Relaxed structures from a DFT study of rutile TiO2 with 1 Sn for Ti in 8 formula units; (110) film at +2% biaxial strain

They can include metastable forms, forms that only their symmetry keeps from distorting, and reference structures, such as a clean host or a free molecule. Many lattices were held, and may come from another functional. Learned potentials proposed many of the starting structures, and made any amorphous part.

A crystal, started in the rutile structure (SnTi7O16), relaxed in PBEsol while clamped as a (110) film:
{"group": "Cm", "cell": {"a": 13.849, "b": 6.452, "c": 6.684, "beta": 118.82}, "sites": [["O", "2a", 0.1229, 0, 0.9298], ["O", "2a", 0.1233, 0.5, 0.4297], ["O", "2a", 0.1235, 0, 0.3151], ["O", "2a", 0.1273, 0.5, 0.818], ["O", "2a", 0.3707, 0, 0.1718], ["O", "2a", 0.3709, 0.5, 0.0611], ["O", "2a", 0.3751, 0, 0.5609], ["O", "2a", 0.376, 0.5, 0.6885], ["O", "4b", 0.0066, 0.1997, 0.504], ["O", "4b", 0.2414, 0.2996, 0.2436], ["O", "4b", 0.2502, 0.1936, 0.7448], ["O", "4b", 0.4973, 0.1935, 0.9995], ["Sn", "2a", 0.3741, 0.5, 0.3751], ["Ti", "2a", 0.0054, 0.5, 0.533], ["Ti", "2a", 0.0069, 0, 0.9826], ["Ti", "2a", 0.1188, 0.5, 0.1538], ["Ti", "2a", 0.1295, 0, 0.5977], ["Ti", "2a", 0.2542, 0.5, 0.7703], ["Ti", "2a", 0.2551, 0, 0.2508], ["Ti", "2a", 0.374, 0, 0.8935]]}

A crystal, started in the rutile structure (SnTi7O16), relaxed in r2SCAN+rVV10 while clamped as a (110) film:
{"group": "Cm", "cell": {"a": 13.871, "b": 6.443, "c": 6.658, "beta": 118.68}, "sites": [["O", "2a", 0.1232, 0, 0.9307], ["O", "2a", 0.1237, 0, 0.3165], ["O", "2a", 0.1244, 0.5, 0.4307], ["O", "2a", 0.1269, 0.5, 0.8189], ["O", "2a", 0.3714, 0, 0.1735], ["O", "2a", 0.3716, 0.5, 0.0615], ["O", "2a", 0.3754, 0, 0.5643], ["O", "2a", 0.3762, 0.5, 0.6877], ["O", "4b", 0.0061, 0.1996, 0.5039], ["O", "4b", 0.2425, 0.3, 0.2446], ["O", "4b", 0.2504, 0.1938, 0.7461], ["O", "4b", 0.4978, 0.1938, 0.0002], ["Sn", "2a", 0.3744, 0.5, 0.3747], ["Ti", "2a", 0.0037, 0.5, 0.531], ["Ti", "2a", 0.0051, 0, 0.9825], ["Ti", "2a", 0.1197, 0.5, 0.1529], ["Ti", "2a", 0.129, 0, 0.5987], ["Ti", "2a", 0.2527, 0.5, 0.769], ["Ti", "2a", 0.2535, 0, 0.2446], ["Ti", "2a", 0.3742, 0, 0.8886]]}

A crystal, started in the rutile structure (SnTi7O16), relaxed in LDA while clamped as a (110) film:
{"group": "Cm", "cell": {"a": 13.737, "b": 6.403, "c": 6.602, "beta": 118.72}, "sites": [["O", "2a", 0.1232, 0, 0.3158], ["O", "2a", 0.1234, 0, 0.9297], ["O", "2a", 0.1244, 0.5, 0.4316], ["O", "2a", 0.1271, 0.5, 0.8203], ["O", "2a", 0.3724, 0, 0.1753], ["O", "2a", 0.3726, 0.5, 0.0616], ["O", "2a", 0.3747, 0, 0.5648], ["O", "2a", 0.3756, 0.5, 0.6878], ["O", "4b", 0.0069, 0.2002, 0.5057], ["O", "4b", 0.2416, 0.2995, 0.243], ["O", "4b", 0.2506, 0.1939, 0.7467], ["O", "4b", 0.4977, 0.1939, 0.9993], ["Sn", "2a", 0.3744, 0.5, 0.3746], ["Ti", "2a", 0.0033, 0.5, 0.5298], ["Ti", "2a", 0.0052, 0, 0.9851], ["Ti", "2a", 0.1193, 0.5, 0.1509], ["Ti", "2a", 0.1295, 0, 0.6014], ["Ti", "2a", 0.252, 0.5, 0.7669], ["Ti", "2a", 0.2534, 0, 0.2434], ["Ti", "2a", 0.3744, 0, 0.8867]]}
